CdAgGaSe2S (P1)

CdAgGaSe2S was built from MgAgGaSe3 (Cm; itself a constructed crystal) by replacing 33.3% of the Se by S in an ordered pattern, then replacing Mg by Cd.

Method
Our DFT code relaxed the cell in HSE06, with our DFT code's soft PAW datasets, plane waves to 420 eV, Gaussian smearing of 0.1 eV. That geometry also served for r2SCAN+SOC (our DFT code). A copy was also relaxed with r2SCAN (our DFT code).

Computing times, on virtual CPUs of a shared AMD EPYC server
Method | k-points | One run
HSE06 (our DFT code) | 5×5×5 | 2.7 min on 8 CPUs
r2SCAN (our DFT code) | 5×5×5 | 4.7 min on 2 CPUs
r2SCAN+SOC (our DFT code) | 5×5×5 | 3.3 min on 8 CPUs
DD-PBE0 (our DFT code) | 3×3×3 | 2 min on 2 CPUs
G0W0@r2SCAN (VASP) | 2×2×2 | not given
evGW@r2SCAN (VASP) | 2×2×2 | not given
One run is the wall time to compute the 12-atom cell from scratch, at fixed geometry with those k-points, plus any analysis of its bands, orbitals and charges, which differs between methods. One run of DD-PBE0 (our DFT code) leaves out the run for its permittivity.

The formation energy's elemental references include the S8 molecule.

Properties
Method | Band gap (eV) | Formation energy (eV/atom) | Volume per atom (Å³) | Harmonic-mean electron mass (m_e)
HSE06 | 1.12 | −0.636 | 25.31 | n/a
r2SCAN | 0.54 | −0.625 | 25.08 | 0.105
r2SCAN+SOC | 0.52 | n/a | n/a | 0.103

In HSE06 the gap is direct. evGW@r2SCAN tends to overestimate gaps. The self-consistent evGW@r2SCAN in the program VASP gives a band gap of 1.22 eV. Local-orbital LDA in the program CP2K disagrees on the band gap, giving 0.00 eV. LDA in the program VASP disagrees on the band gap, giving 0.00 eV.

Stability
At 0 K, the machine-learned potential PET-OMat-S finds no imaginary vibration at the zone centre.

Structure
The crystal is triclinic, P1 (No. 1), with a = 7.162 Å, b = 7.170 Å, c = 7.284 Å, α = 101.0°, β = 101.0°, γ = 118.9°. Its sites are Cd (0.337, 0.671, 0.009), (0.823, 0.165, 0.495); Ga (0.667, 0.353, 0.990), (0.178, 0.849, 0.487); Se (0.307, 0.975, 0.856), (0.806, 0.483, 0.359), (0.127, 0.118, 0.380), (0.937, 0.294, 0.883); S (0.613, 0.604, 0.887), (0.438, 0.800, 0.384); Ag (0.984, 0.977, 0.988), (0.508, 0.523, 0.514).